Relaxed structures: PdZnIn4

In PdZnIn4, every Zn atom was replaced by Cd or Hg. Each began in the structure of PdZnIn4, and the atoms and the lattice relaxed within its symmetry.

PdZnIn4 (P4/mmm), relaxed in PBEsol (VASP):
{"group": "P4/mmm", "cell": {"a": 4.524, "c": 6.452}, "sites": [["In", "4i", 0, 0.5, 0.2446], ["Pd", "1a", 0, 0, 0], ["Zn", "1d", 0.5, 0.5, 0.5]]}

PdZnIn4 (P4/mmm), relaxed in LDA (GPAW):
{"group": "P4/mmm", "cell": {"a": 4.463, "c": 6.324}, "sites": [["In", "4i", 0, 0.5, 0.2462], ["Pd", "1a", 0, 0, 0], ["Zn", "1d", 0.5, 0.5, 0.5]]}

PdZnIn4 (P4/mmm), relaxed in vdW-DF3-opt2 (Quantum ESPRESSO):
{"group": "P4/mmm", "cell": {"a": 4.563, "c": 6.522}, "sites": [["In", "4i", 0, 0.5, 0.2445], ["Pd", "1a", 0, 0, 0], ["Zn", "1d", 0.5, 0.5, 0.5]]}

PdCdIn4 (P4/mmm), relaxed in vdW-DF3-opt2 (Quantum ESPRESSO):
{"group": "P4/mmm", "cell": {"a": 4.61, "c": 6.944}, "sites": [["Cd", "1d", 0.5, 0.5, 0.5], ["In", "4i", 0, 0.5, 0.2275], ["Pd", "1a", 0, 0, 0]]}

PdCdIn4 (P4/mmm), relaxed in r2SCAN (VASP):
{"group": "P4/mmm", "cell": {"a": 4.597, "c": 6.915}, "sites": [["Cd", "1d", 0.5, 0.5, 0.5], ["In", "4i", 0, 0.5, 0.2276], ["Pd", "1a", 0, 0, 0]]}

PdHgIn4 (P4/mmm), relaxed in LDA (GPAW):
{"group": "P4/mmm", "cell": {"a": 4.515, "c": 6.702}, "sites": [["Hg", "1d", 0.5, 0.5, 0.5], ["In", "4i", 0, 0.5, 0.2297], ["Pd", "1a", 0, 0, 0]]}

PdHgIn4 (P4/mmm), relaxed in vdW-DF3-opt2 (Quantum ESPRESSO):
{"group": "P4/mmm", "cell": {"a": 4.637, "c": 6.895}, "sites": [["Hg", "1d", 0.5, 0.5, 0.5], ["In", "4i", 0, 0.5, 0.228], ["Pd", "1a", 0, 0, 0]]}

PdHgIn4 (P4/mmm), held on the lattice of PdZnIn4, relaxed in PBEsol (VASP):
{"group": "P4/mmm", "cell": {"a": 4.524, "c": 6.452}, "sites": [["Hg", "1d", 0.5, 0.5, 0.5], ["In", "4i", 0, 0.5, 0.2334], ["Pd", "1a", 0, 0, 0]]}

PdHgIn4 (P4/mmm), held on the lattice of PdZnIn4, relaxed in vdW-DF3-opt2 (Quantum ESPRESSO):
{"group": "P4/mmm", "cell": {"a": 4.563, "c": 6.522}, "sites": [["Hg", "1d", 0.5, 0.5, 0.5], ["In", "4i", 0, 0.5, 0.2329], ["Pd", "1a", 0, 0, 0]]}

PdHgIn4 (P4/mmm), held on the lattice of PdZnIn4, relaxed in r2SCAN (VASP):
{"group": "P4/mmm", "cell": {"a": 4.553, "c": 6.498}, "sites": [["Hg", "1d", 0.5, 0.5, 0.5], ["In", "4i", 0, 0.5, 0.2333], ["Pd", "1a", 0, 0, 0]]}
